Relaxed structures from a DFT study of an adlayer of CH3O on Mo(321)

They can include metastable forms and reference structures, such as a clean host or a free molecule. Learned potentials proposed many of the starting structures, and made any amorphous part.

A slab (C6H18Mo66O6), relaxed in rev-vdW-DF2 with the first 30 atoms held:
96
Lattice="9.9571 0 0 -1.9914 11.1768 0 0 0 27.5" pbc="T T F"
Mo 0 0 6
Mo 7.966 1.863 6
Mo 5.974 3.726 6
Mo 3.983 5.588 6
Mo 1.991 7.451 6
Mo 0 9.314 6
Mo 2.987 0.532 6.841
Mo 0.996 2.395 6.841
Mo 8.961 4.258 6.841
Mo 6.97 6.121 6.841
Mo 4.978 7.983 6.841
Mo 2.987 9.846 6.841
Mo 5.974 1.065 7.683
Mo 3.983 2.927 7.683
Mo 1.991 4.79 7.683
Mo 0 6.653 7.683
Mo 7.966 8.516 7.683
Mo 5.974 10.379 7.683
Mo 8.961 1.597 8.525
Mo 6.97 3.46 8.525
Mo 4.978 5.322 8.525
Mo 2.987 7.185 8.525
Mo 0.996 9.048 8.525
Mo -0.996 10.911 8.525
Mo 3.983 0.266 9.366
Mo 1.991 2.129 9.366
Mo 0 3.992 9.366
Mo 7.966 5.854 9.366
Mo 5.974 7.717 9.366
Mo 3.983 9.58 9.366
Mo 6.977 0.817 10.224
Mo 5.002 2.67 10.217
Mo 3.009 4.537 10.224
Mo 1.02 6.391 10.215
Mo -0.985 8.259 10.216
Mo 6.984 10.125 10.213
Mo 0.03 1.314 11.065
Mo 8.006 3.177 11.093
Mo 6.016 5.03 11.075
Mo 4.024 6.9 11.066
Mo 2.028 8.757 11.056
Mo 0.027 10.623 11.055
Mo 2.997 1.87 11.833
Mo 4.968 0.03 11.873
Mo 1.026 3.728 11.897
Mo -0.982 5.597 11.886
Mo 6.966 7.489 11.85
Mo 4.966 9.333 11.87
Mo 7.937 0.433 12.763
Mo 5.954 2.331 12.833
Mo 3.972 4.206 12.77
Mo 1.976 6.087 12.783
Mo -0.014 7.931 12.753
Mo 7.933 9.782 12.785
Mo 4.99 6.713 13.447
Mo 2.984 8.593 13.449
Mo 0.974 10.411 13.424
Mo 0.966 1.115 13.456
Mo 8.936 2.911 13.491
Mo 7.001 4.95 13.483
Mo 3.919 1.53 14.332
Mo 2.004 3.362 14.288
Mo 0.071 5.311 14.367
Mo 7.999 7.132 14.392
Mo 5.992 9.012 14.386
Mo 3.956 10.851 14.404
O 7.082 3.201 14.643
O 1.227 4.383 15.902
O -0.689 6.46 15.924
O 5.178 10.15 15.941
O 4.926 0.737 15.952
O 7.045 8.129 15.964
C 6.819 3.258 16.056
H 5.764 3.54 16.206
H 0.798 7.913 16.157
H 8.594 0.474 16.259
H 7.001 2.271 16.499
H 7.481 4.014 16.51
H 5.855 6.56 16.68
C 0.074 7.336 16.76
H 1.518 10.652 16.837
C 5.986 10.928 16.825
H 0.239 2.841 16.914
C 6.425 7.434 17.046
C 4.371 0.108 17.11
C 0.717 3.818 17.108
H -0.609 8.038 17.266
H 6.658 10.257 17.383
H 7.329 0.29 17.535
H -0.03 4.5 17.547
H 0.618 6.739 17.51
H 5.731 8.112 17.568
H 3.147 10.652 17.584
H 7.202 7.088 17.748
H 4.041 0.884 17.82
H 1.547 3.677 17.82

A slab (C6H18Mo66O6), relaxed in rev-vdW-DF2 with the first 30 atoms held:
96
Lattice="9.9571 0 0 -1.9914 11.1768 0 0 0 27.5" pbc="T T F"
Mo 0 0 6
Mo 7.966 1.863 6
Mo 5.974 3.726 6
Mo 3.983 5.588 6
Mo 1.991 7.451 6
Mo 0 9.314 6
Mo 2.987 0.532 6.841
Mo 0.996 2.395 6.841
Mo 8.961 4.258 6.841
Mo 6.97 6.121 6.841
Mo 4.978 7.983 6.841
Mo 2.987 9.846 6.841
Mo 5.974 1.065 7.683
Mo 3.983 2.927 7.683
Mo 1.991 4.79 7.683
Mo 0 6.653 7.683
Mo 7.966 8.516 7.683
Mo 5.974 10.379 7.683
Mo 8.961 1.597 8.525
Mo 6.97 3.46 8.525
Mo 4.978 5.322 8.525
Mo 2.987 7.185 8.525
Mo 0.996 9.048 8.525
Mo -0.996 10.911 8.525
Mo 3.983 0.266 9.366
Mo 1.991 2.129 9.366
Mo 0 3.992 9.366
Mo 7.966 5.854 9.366
Mo 5.974 7.717 9.366
Mo 3.983 9.58 9.366
Mo 6.981 0.807 10.217
Mo 4.994 2.672 10.215
Mo 2.992 4.54 10.228
Mo 1.013 6.39 10.224
Mo -0.972 8.262 10.219
Mo 6.997 10.13 10.207
Mo 0.039 1.31 11.059
Mo 7.999 3.178 11.062
Mo 6.002 5.036 11.065
Mo 4.012 6.895 11.087
Mo 2.037 8.752 11.08
Mo 0.039 10.627 11.064
Mo 6.983 7.463 11.812
Mo 4.981 0.035 11.856
Mo 2.977 1.879 11.872
Mo 0.989 3.754 11.884
Mo -0.995 5.614 11.874
Mo 5.005 9.313 11.901
Mo 7.961 0.502 12.746
Mo 5.95 2.332 12.787
Mo 3.957 4.152 12.767
Mo -0.021 7.947 12.758
Mo 7.967 9.788 12.774
Mo 1.938 6.048 12.854
Mo 8.953 2.98 13.438
Mo 6.938 4.846 13.437
Mo 1.016 10.434 13.447
Mo 1 1.144 13.457
Mo 4.975 6.641 13.489
Mo 2.995 8.665 13.486
Mo 7.916 7.17 14.315
Mo 6.04 8.977 14.271
Mo 4.022 1.539 14.392
Mo 1.963 3.384 14.414
Mo -0.055 5.249 14.419
Mo 4.002 10.862 14.38
O 3.13 6.906 14.628
O 3.216 2.683 15.936
O -1.006 6.425 15.923
O 5.315 10.068 15.863
O 5.09 0.664 15.983
O 0.991 4.384 16.001
C 2.948 6.942 16.055
H 8.909 0.147 16.325
H 4.633 4.18 16.295
H 1.999 7.453 16.271
H 2.909 5.916 16.44
H 3.785 7.498 16.506
H -0.079 2.708 16.667
H 1.927 10.252 16.686
C 4.008 3.45 16.841
C 6.045 10.852 16.81
H -0.178 8.093 16.866
C 0.375 3.638 17.055
C -0.57 7.088 17.105
C 2.467 11.143 17.056
H 7.382 0.467 17.211
H 4.67 2.774 17.406
H 3.347 3.983 17.545
H -0.415 4.246 17.524
H 3.736 0.634 17.552
H 0.224 6.498 17.588
H 6.387 10.199 17.63
H 1.137 3.377 17.808
H 8.538 7.192 17.799
H 3.232 10.821 17.783

A slab (C9H27Mo66O9), relaxed in rev-vdW-DF2 with the first 30 atoms held:
111
Lattice="9.9571 0 0 -1.9914 11.1768 0 0 0 27.5" pbc="T T F"
Mo 0 0 6
Mo 7.966 1.863 6
Mo 5.974 3.726 6
Mo 3.983 5.588 6
Mo 1.991 7.451 6
Mo 0 9.314 6
Mo 2.987 0.532 6.841
Mo 0.996 2.395 6.841
Mo 8.961 4.258 6.841
Mo 6.97 6.121 6.841
Mo 4.978 7.983 6.841
Mo 2.987 9.846 6.841
Mo 5.974 1.065 7.683
Mo 3.983 2.927 7.683
Mo 1.991 4.79 7.683
Mo 0 6.653 7.683
Mo 7.966 8.516 7.683
Mo 5.974 10.379 7.683
Mo 8.961 1.597 8.525
Mo 6.97 3.46 8.525
Mo 4.978 5.322 8.525
Mo 2.987 7.185 8.525
Mo 0.996 9.048 8.525
Mo -0.996 10.911 8.525
Mo 3.983 0.266 9.366
Mo 1.991 2.129 9.366
Mo 0 3.992 9.366
Mo 7.966 5.854 9.366
Mo 5.974 7.717 9.366
Mo 3.983 9.58 9.366
Mo 6.98 0.82 10.223
Mo 5.002 2.675 10.21
Mo 2.995 4.545 10.228
Mo 1.02 6.395 10.212
Mo -0.984 8.266 10.228
Mo 6.997 10.122 10.209
Mo 0.038 1.301 11.069
Mo 7.999 3.175 11.073
Mo 6.007 5.032 11.068
Mo 4.015 6.901 11.078
Mo 2.028 8.754 11.065
Mo 0.036 10.627 11.073
Mo 4.994 0.043 11.834
Mo 1.004 3.755 11.84
Mo 6.977 7.487 11.844
Mo 2.994 1.869 11.871
Mo -0.987 5.59 11.875
Mo 4.988 9.318 11.865
Mo 7.945 0.423 12.734
Mo 3.957 4.152 12.745
Mo -0.024 7.87 12.737
Mo 5.94 2.319 12.84
Mo 7.938 9.752 12.846
Mo 1.958 6.035 12.854
Mo 0.982 1.212 13.492
Mo 8.954 2.91 13.464
Mo 6.952 4.947 13.467
Mo 4.973 6.644 13.477
Mo 2.986 8.676 13.468
Mo 1.01 10.383 13.453
Mo 3.994 1.535 14.395
Mo 1.949 3.358 14.399
Mo 0.001 5.223 14.395
Mo 7.927 7.1 14.413
Mo 5.988 8.987 14.382
Mo 3.966 10.839 14.387
O 7.118 3.195 14.623
O 3.089 6.921 14.625
O -0.817 10.602 14.615
O -0.855 6.323 15.936
O 5.152 10.111 15.946
O 5.046 0.667 15.995
O 3.087 2.578 15.976
C 6.884 3.279 16.03
O 0.929 4.23 16.022
C 2.729 6.973 16.009
O 6.966 8.082 16.011
C -0.794 10.375 16.029
H 1.699 7.359 16.082
H 5.845 3.586 16.186
H -0.078 9.564 16.246
H 8.549 0.413 16.388
H -0.395 2.648 16.375
H 2.774 5.963 16.443
H -1.786 10.061 16.368
H 1.515 0.123 16.538
H 7.052 2.297 16.495
H 7.558 4.034 16.465
H 3.414 7.654 16.539
H 4.086 4.241 16.749
H 5.832 6.47 16.716
H 2.111 10.132 16.738
C 0.263 3.349 16.922
C 5.846 10.91 16.892
C 3.609 3.301 17.078
C 6.231 7.447 17.051
C 2.464 11.124 17.071
C -0.587 6.579 17.298
H 5.386 8.09 17.348
H 7.119 0.341 17.466
H 3.597 0.512 17.471
H 1.001 2.747 17.478
H 0.439 6.261 17.543
H -0.699 7.656 17.512
H 4.358 2.686 17.603
H -0.339 3.927 17.644
H 6.397 10.259 17.593
H 2.801 3.557 17.781
H 8.67 6.019 17.943
H 6.878 7.292 17.93
H 3.203 10.98 17.878

A slab (C9H27Mo66O9), relaxed in rev-vdW-DF2 with the first 30 atoms held:
111
Lattice="9.9571 0 0 -1.9914 11.1768 0 0 0 27.5" pbc="T T F"
Mo 0 0 6
Mo 7.966 1.863 6
Mo 5.974 3.726 6
Mo 3.983 5.588 6
Mo 1.991 7.451 6
Mo 0 9.314 6
Mo 2.987 0.532 6.841
Mo 0.996 2.395 6.841
Mo 8.961 4.258 6.841
Mo 6.97 6.121 6.841
Mo 4.978 7.983 6.841
Mo 2.987 9.846 6.841
Mo 5.974 1.065 7.683
Mo 3.983 2.927 7.683
Mo 1.991 4.79 7.683
Mo 0 6.653 7.683
Mo 7.966 8.516 7.683
Mo 5.974 10.379 7.683
Mo 8.961 1.597 8.525
Mo 6.97 3.46 8.525
Mo 4.978 5.322 8.525
Mo 2.987 7.185 8.525
Mo 0.996 9.048 8.525
Mo -0.996 10.911 8.525
Mo 3.983 0.266 9.366
Mo 1.991 2.129 9.366
Mo 0 3.992 9.366
Mo 7.966 5.854 9.366
Mo 5.974 7.717 9.366
Mo 3.983 9.58 9.366
Mo 6.981 0.819 10.223
Mo 5.003 2.675 10.208
Mo 2.995 4.546 10.226
Mo 1.018 6.396 10.211
Mo -0.986 8.266 10.229
Mo 6.997 10.121 10.21
Mo 0.037 1.302 11.073
Mo 8 3.177 11.075
Mo 6.008 5.031 11.072
Mo 4.015 6.901 11.076
Mo 2.026 8.754 11.063
Mo 0.033 10.627 11.074
Mo 4.993 0.041 11.831
Mo 1.005 3.759 11.839
Mo 6.975 7.483 11.847
Mo 2.993 1.867 11.867
Mo -0.991 5.59 11.877
Mo 4.988 9.317 11.864
Mo 7.946 0.422 12.734
Mo 3.957 4.154 12.738
Mo -0.028 7.867 12.742
Mo 5.94 2.314 12.837
Mo 1.956 6.042 12.848
Mo 7.936 9.752 12.851
Mo 1.006 10.38 13.449
Mo 0.986 1.216 13.494
Mo 8.961 2.922 13.468
Mo 6.944 4.942 13.484
Mo 4.969 6.644 13.476
Mo 2.983 8.675 13.463
Mo 3.993 1.54 14.38
Mo 1.97 3.376 14.389
Mo 0 5.226 14.402
Mo 7.922 7.092 14.418
Mo 5.983 8.987 14.384
Mo 3.958 10.831 14.384
O 7.136 3.18 14.633
O 3.093 6.926 14.628
O -0.819 10.603 14.615
O 5.135 10.104 15.949
O 5.027 0.658 15.984
O 3.156 2.649 15.954
O 1.028 4.329 16.01
O -0.899 6.28 15.957
C 2.761 7.029 16.017
O 6.965 8.085 16.01
C -0.794 10.371 16.028
C 7.089 3.101 16.065
H 1.718 7.373 16.095
H -0.095 9.545 16.238
H 8.566 0.376 16.372
H 7.963 2.542 16.422
H 6.182 2.568 16.367
H 4.508 4.188 16.364
H -1.79 10.08 16.373
H 1.539 0.11 16.538
H 7.109 4.12 16.488
H 2.863 6.045 16.496
H 3.425 7.766 16.496
H 0.173 2.528 16.637
H 5.83 6.481 16.731
H 2.038 10.184 16.786
C 3.833 3.483 16.883
C 5.829 10.917 16.884
C 0.471 3.515 17.037
C 6.237 7.456 17.06
C 2.443 11.166 17.089
C -0.583 6.62 17.292
H 7.109 0.396 17.41
H 5.399 8.104 17.364
H 3.615 0.604 17.497
H -0.414 4.003 17.472
H 3.099 4.064 17.464
H 0.457 6.338 17.516
H -0.712 7.703 17.453
H 4.421 2.861 17.58
H 6.341 10.276 17.623
H 1.216 3.355 17.836
H 6.893 7.299 17.932
H 3.196 11.004 17.879
H 8.711 6.082 17.993

A slab (C9H27Mo66O9), relaxed in rev-vdW-DF2 with the first 30 atoms held:
111
Lattice="9.9571 0 0 -1.9914 11.1768 0 0 0 27.5" pbc="T T F"
Mo 0 0 6
Mo 7.966 1.863 6
Mo 5.974 3.726 6
Mo 3.983 5.588 6
Mo 1.991 7.451 6
Mo 0 9.314 6
Mo 2.987 0.532 6.841
Mo 0.996 2.395 6.841
Mo 8.961 4.258 6.841
Mo 6.97 6.121 6.841
Mo 4.978 7.983 6.841
Mo 2.987 9.846 6.841
Mo 5.974 1.065 7.683
Mo 3.983 2.927 7.683
Mo 1.991 4.79 7.683
Mo 0 6.653 7.683
Mo 7.966 8.516 7.683
Mo 5.974 10.379 7.683
Mo 8.961 1.597 8.525
Mo 6.97 3.46 8.525
Mo 4.978 5.322 8.525
Mo 2.987 7.185 8.525
Mo 0.996 9.048 8.525
Mo -0.996 10.911 8.525
Mo 3.983 0.266 9.366
Mo 1.991 2.129 9.366
Mo 0 3.992 9.366
Mo 7.966 5.854 9.366
Mo 5.974 7.717 9.366
Mo 3.983 9.58 9.366
Mo 6.995 0.806 10.212
Mo 4.99 2.678 10.228
Mo 3.014 4.533 10.209
Mo 1.006 6.408 10.223
Mo -0.972 8.263 10.21
Mo 6.978 10.134 10.228
Mo 0.033 1.312 11.079
Mo 8.002 3.165 11.065
Mo 6.01 5.039 11.073
Mo 4.021 6.89 11.069
Mo 2.025 8.764 11.074
Mo 0.033 10.62 11.068
Mo 2.995 1.899 11.844
Mo -0.981 5.631 11.834
Mo 4.987 9.344 11.841
Mo 4.987 0.002 11.875
Mo 1.005 3.73 11.864
Mo 6.977 7.457 11.872
Mo 5.951 2.281 12.737
Mo 1.971 6.013 12.733
Mo 7.94 9.74 12.746
Mo 3.955 4.164 12.846
Mo -0.035 7.908 12.84
Mo 7.932 0.446 12.854
Mo 0.991 1.056 13.477
Mo 8.961 3.088 13.468
Mo 6.984 4.794 13.452
Mo 4.964 6.801 13.491
Mo 2.979 8.498 13.466
Mo 0.978 10.536 13.466
Mo 3.945 1.513 14.413
Mo 2.007 3.4 14.382
Mo -0.017 5.25 14.386
Mo 7.976 7.12 14.396
Mo 5.932 8.946 14.401
Mo 3.985 10.811 14.395
O 9.064 1.332 14.625
O 5.157 5.013 14.614
O 1.139 8.785 14.624
O 5.12 0.735 15.935
O 1.172 4.528 15.945
C 8.708 1.379 16.009
O 2.987 2.499 16.01
C 5.179 4.787 16.028
O -0.932 6.248 15.996
O 7.067 8.159 15.976
C 0.885 8.884 16.028
O 4.91 9.816 16.024
H 7.68 1.766 16.087
H 5.881 3.965 16.244
H -0.143 9.233 16.164
H 8.753 0.367 16.438
H 4.183 4.492 16.369
H 2.57 6.017 16.378
H 3.565 8.249 16.369
H 9.396 2.056 16.541
H 5.514 5.707 16.535
H 1.008 7.899 16.499
H 1.58 9.615 16.471
H 1.86 0.889 16.731
H 8.07 4.534 16.718
H 8.038 9.822 16.789
C 1.862 5.336 16.886
C 4.237 8.934 16.919
C 2.255 1.87 17.057
C 8.437 5.516 17.065
C 7.585 8.862 17.094
C 5.389 0.988 17.298
H 1.409 2.514 17.349
H 6.413 0.664 17.543
H 5.282 2.065 17.514
H 1.142 5.943 17.456
H 7.589 6.083 17.485
H 4.97 8.315 17.462
H 2.416 4.692 17.591
H 8.354 8.25 17.593
H 3.65 9.513 17.652
H 6.779 9.079 17.813
H 4.685 0.431 17.942
H 2.903 1.725 17.936
H -0.775 5.348 17.862

A slab (C9H27Mo66O9), relaxed in rev-vdW-DF2 with the first 30 atoms held:
111
Lattice="9.9571 0 0 -1.9914 11.1768 0 0 0 27.5" pbc="T T F"
Mo 0 0 6
Mo 7.966 1.863 6
Mo 5.974 3.726 6
Mo 3.983 5.588 6
Mo 1.991 7.451 6
Mo 0 9.314 6
Mo 2.987 0.532 6.841
Mo 0.996 2.395 6.841
Mo 8.961 4.258 6.841
Mo 6.97 6.121 6.841
Mo 4.978 7.983 6.841
Mo 2.987 9.846 6.841
Mo 5.974 1.065 7.683
Mo 3.983 2.927 7.683
Mo 1.991 4.79 7.683
Mo 0 6.653 7.683
Mo 7.966 8.516 7.683
Mo 5.974 10.379 7.683
Mo 8.961 1.597 8.525
Mo 6.97 3.46 8.525
Mo 4.978 5.322 8.525
Mo 2.987 7.185 8.525
Mo 0.996 9.048 8.525
Mo -0.996 10.911 8.525
Mo 3.983 0.266 9.366
Mo 1.991 2.129 9.366
Mo 0 3.992 9.366
Mo 7.966 5.854 9.366
Mo 5.974 7.717 9.366
Mo 3.983 9.58 9.366
Mo 6.995 0.81 10.21
Mo 4.987 2.682 10.225
Mo 3.012 4.536 10.21
Mo 1.004 6.407 10.225
Mo -0.971 8.261 10.21
Mo 6.979 10.133 10.225
Mo 0.033 1.313 11.075
Mo 8.001 3.166 11.071
Mo 6.007 5.038 11.075
Mo 4.018 6.891 11.071
Mo 2.024 8.764 11.075
Mo 0.035 10.617 11.071
Mo 2.997 1.899 11.839
Mo -0.986 5.624 11.839
Mo 4.988 9.35 11.839
Mo 4.984 0.002 11.867
Mo 1.001 3.728 11.868
Mo 6.975 7.453 11.868
Mo 5.95 2.284 12.739
Mo 1.967 6.009 12.74
Mo 7.941 9.734 12.74
Mo 7.931 0.448 12.845
Mo 3.947 4.173 12.845
Mo -0.035 7.899 12.846
Mo 0.995 1.063 13.46
Mo 8.949 3.079 13.487
Mo 6.969 4.788 13.46
Mo 4.966 6.805 13.488
Mo 2.987 8.514 13.46
Mo 0.984 10.53 13.488
Mo 3.956 1.51 14.392
Mo 1.991 3.397 14.384
Mo -0.026 5.235 14.392
Mo 7.966 7.123 14.384
Mo 5.948 8.961 14.392
Mo 3.984 10.85 14.384
O 9.133 1.315 14.635
O 5.149 5.04 14.636
O 1.168 8.766 14.636
O 5.119 0.761 15.964
O 3.04 2.531 15.984
O 1.134 4.483 15.965
O -0.941 6.259 15.984
O 7.11 8.21 15.964
O 5.035 9.986 15.983
C 9.129 1.221 16.069
C 5.145 4.947 16.069
C 1.169 8.668 16.07
H 0.065 0.669 16.391
H 8.237 0.674 16.393
H 6.563 2.216 16.351
H 4.262 4.386 16.392
H 6.047 4.411 16.394
H 2.58 5.935 16.358
H 0.285 8.11 16.395
H 2.07 8.128 16.389
H -1.396 9.659 16.35
H 9.153 2.235 16.501
H 5.151 5.961 16.502
H 1.18 9.682 16.505
H 2.206 0.849 16.895
C 5.831 1.582 16.881
H 8.19 4.579 16.906
C 1.849 5.298 16.885
H 4.217 8.307 16.916
C 7.828 9.027 16.881
C 2.467 1.899 17.12
C 8.442 5.632 17.123
C 4.465 9.363 17.126
H 5.13 2.236 17.42
H 1.554 2.437 17.424
H 1.149 5.95 17.429
H 7.526 6.168 17.419
H 7.13 9.684 17.422
H 3.546 9.896 17.42
H 6.362 0.947 17.611
H 2.38 4.658 17.61
H 8.357 8.389 17.609
H 3.184 1.907 17.959
H -0.801 5.653 17.965
H 5.179 9.393 17.968

A slab (C10H30Mo66O10), relaxed in rev-vdW-DF2 with the first 30 atoms held:
116
Lattice="9.9571 0 0 -1.9914 11.1768 0 0 0 27.5" pbc="T T F"
Mo 0 0 6
Mo 7.966 1.863 6
Mo 5.974 3.726 6
Mo 3.983 5.588 6
Mo 1.991 7.451 6
Mo 0 9.314 6
Mo 2.987 0.532 6.841
Mo 0.996 2.395 6.841
Mo 8.961 4.258 6.841
Mo 6.97 6.121 6.841
Mo 4.978 7.983 6.841
Mo 2.987 9.846 6.841
Mo 5.974 1.065 7.683
Mo 3.983 2.927 7.683
Mo 1.991 4.79 7.683
Mo 0 6.653 7.683
Mo 7.966 8.516 7.683
Mo 5.974 10.379 7.683
Mo 8.961 1.597 8.525
Mo 6.97 3.46 8.525
Mo 4.978 5.322 8.525
Mo 2.987 7.185 8.525
Mo 0.996 9.048 8.525
Mo -0.996 10.911 8.525
Mo 3.983 0.266 9.366
Mo 1.991 2.129 9.366
Mo 0 3.992 9.366
Mo 7.966 5.854 9.366
Mo 5.974 7.717 9.366
Mo 3.983 9.58 9.366
Mo 6.992 0.82 10.225
Mo 4.995 2.679 10.227
Mo 3.009 4.532 10.218
Mo 1.005 6.407 10.219
Mo -0.975 8.259 10.202
Mo 6.981 10.138 10.218
Mo 0.032 1.328 11.077
Mo 8.005 3.17 11.114
Mo 6.015 5.023 11.094
Mo 4.017 6.886 11.05
Mo 2.019 8.756 11.061
Mo 0.032 10.621 11.055
Mo 3.024 1.904 11.842
Mo 6.98 7.469 11.843
Mo 4.98 9.34 11.825
Mo 4.99 0.004 11.875
Mo 1.022 3.739 11.857
Mo -0.981 5.612 11.859
Mo 1.967 6.007 12.748
Mo 7.951 9.729 12.725
Mo 7.957 0.37 12.836
Mo 5.952 2.252 12.809
Mo 3.952 4.171 12.841
Mo -0.024 7.897 12.824
Mo 1.005 1.075 13.45
Mo 4.966 6.807 13.437
Mo 0.969 10.514 13.442
Mo 6.973 4.9 13.528
Mo 2.957 8.496 13.451
Mo 8.981 3.041 13.564
Mo 3.902 1.475 14.429
Mo 1.983 3.378 14.408
Mo 0.008 5.25 14.41
Mo 7.976 7.116 14.404
Mo 5.915 8.935 14.397
Mo 3.949 10.765 14.394
O 9.137 1.19 14.619
O 7.061 3.092 14.577
O 1.097 8.782 14.633
O 5.058 5.089 14.65
O 5.001 0.585 15.965
C 9.223 0.801 15.994
O 3.04 2.526 16.033
C 6.804 2.974 15.972
O 1.092 4.41 16.004
C 4.703 5.362 16.011
H 3.791 5.976 16.012
O -0.829 6.353 15.989
O 7.051 8.182 15.969
C 0.784 8.934 16.016
O 4.82 9.723 16.026
H 0.075 0.06 16.104
H 5.722 3.029 16.136
H -0.263 9.265 16.095
H 3.444 8.165 16.247
H 8.278 0.334 16.309
H 7.164 2.006 16.33
H 7.312 3.786 16.51
H 4.503 4.422 16.544
H 5.52 5.918 16.499
H 0.904 7.973 16.539
H 1.444 9.698 16.457
H 9.445 1.685 16.613
C 4.113 8.805 16.854
H 2.248 0.825 16.959
H 1.796 6.088 17.03
C 2.367 1.91 17.129
C 1.64 5.004 17.17
C 8.637 5.846 17.219
H 1.369 2.354 17.256
H 8.924 4.789 17.341
H 7.538 5.914 17.264
C 7.306 8.642 17.282
C 5.201 0.695 17.357
H 2.604 4.536 17.412
H 4.821 8.15 17.385
H 6.799 9.605 17.447
H 8.387 8.768 17.453
H 6.205 0.324 17.622
H 3.512 9.347 17.602
H 5.11 1.744 17.683
H 4.45 0.101 17.908
H 0.964 4.856 18.028
H 6.928 7.922 18.029
H 2.938 2.068 18.06
H -0.899 6.424 18.061

A slab (C10H30Mo66O10), relaxed in rev-vdW-DF2 with the first 30 atoms held:
116
Lattice="9.9571 0 0 -1.9914 11.1768 0 0 0 27.5" pbc="T T F"
Mo 0 0 6
Mo 7.966 1.863 6
Mo 5.974 3.726 6
Mo 3.983 5.588 6
Mo 1.991 7.451 6
Mo 0 9.314 6
Mo 2.987 0.532 6.841
Mo 0.996 2.395 6.841
Mo 8.961 4.258 6.841
Mo 6.97 6.121 6.841
Mo 4.978 7.983 6.841
Mo 2.987 9.846 6.841
Mo 5.974 1.065 7.683
Mo 3.983 2.927 7.683
Mo 1.991 4.79 7.683
Mo 0 6.653 7.683
Mo 7.966 8.516 7.683
Mo 5.974 10.379 7.683
Mo 8.961 1.597 8.525
Mo 6.97 3.46 8.525
Mo 4.978 5.322 8.525
Mo 2.987 7.185 8.525
Mo 0.996 9.048 8.525
Mo -0.996 10.911 8.525
Mo 3.983 0.266 9.366
Mo 1.991 2.129 9.366
Mo 0 3.992 9.366
Mo 7.966 5.854 9.366
Mo 5.974 7.717 9.366
Mo 3.983 9.58 9.366
Mo 6.992 0.82 10.225
Mo 4.995 2.679 10.227
Mo 3.009 4.532 10.217
Mo 1.005 6.407 10.219
Mo -0.975 8.259 10.202
Mo 6.981 10.138 10.218
Mo 4.017 6.886 11.05
Mo 0.032 1.328 11.077
Mo 8.005 3.17 11.114
Mo 6.015 5.023 11.094
Mo 2.02 8.756 11.061
Mo 0.032 10.621 11.055
Mo 3.024 1.904 11.842
Mo 6.98 7.469 11.843
Mo 4.98 9.34 11.824
Mo 4.99 0.004 11.875
Mo 1.023 3.739 11.857
Mo -0.981 5.612 11.86
Mo 1.967 6.008 12.748
Mo 7.951 9.728 12.726
Mo 7.957 0.37 12.836
Mo 5.952 2.252 12.809
Mo 3.953 4.172 12.841
Mo -0.024 7.897 12.824
Mo 1.005 1.075 13.45
Mo 4.966 6.807 13.437
Mo 0.969 10.514 13.442
Mo 6.973 4.9 13.528
Mo 2.957 8.496 13.45
Mo 8.981 3.041 13.563
Mo 3.903 1.475 14.428
Mo 1.984 3.378 14.409
Mo 0.009 5.251 14.411
Mo 7.977 7.116 14.404
Mo 5.915 8.935 14.396
Mo 3.949 10.765 14.394
O 9.137 1.19 14.618
O 7.061 3.092 14.577
O 1.098 8.781 14.632
O 5.056 5.089 14.651
O 5.002 0.586 15.965
C 9.224 0.798 15.993
O 3.04 2.524 16.034
C 6.805 2.974 15.973
O 1.095 4.411 16.003
C 4.695 5.362 16.01
H 3.775 5.965 16.008
O -0.829 6.354 15.989
O 7.05 8.181 15.97
C 0.787 8.93 16.017
O 4.82 9.723 16.025
H 0.076 0.057 16.102
H 5.724 3.029 16.138
H -0.261 9.255 16.099
H 3.448 8.161 16.246
H 8.278 0.331 16.308
H 7.165 2.005 16.329
H 7.315 3.784 16.511
H 4.506 4.421 16.547
H 5.505 5.93 16.498
H 0.915 7.968 16.537
H 1.444 9.697 16.456
H 9.445 1.682 16.612
C 4.113 8.805 16.853
H 2.254 0.818 16.954
C 2.367 1.902 17.127
H 1.76 6.077 17.072
C 1.632 4.986 17.184
C 8.637 5.848 17.22
H 1.367 2.341 17.251
H 8.923 4.791 17.343
H 7.539 5.918 17.265
C 7.305 8.643 17.282
C 5.202 0.695 17.357
H 2.606 4.535 17.412
H 4.821 8.153 17.388
H 6.796 9.605 17.447
H 8.385 8.772 17.452
H 6.207 0.327 17.621
H 3.507 9.346 17.598
H 5.109 1.744 17.684
H 4.453 0.099 17.907
H 0.961 4.8 18.039
H 6.93 7.922 18.03
H 2.935 2.062 18.059
H -0.897 6.426 18.061
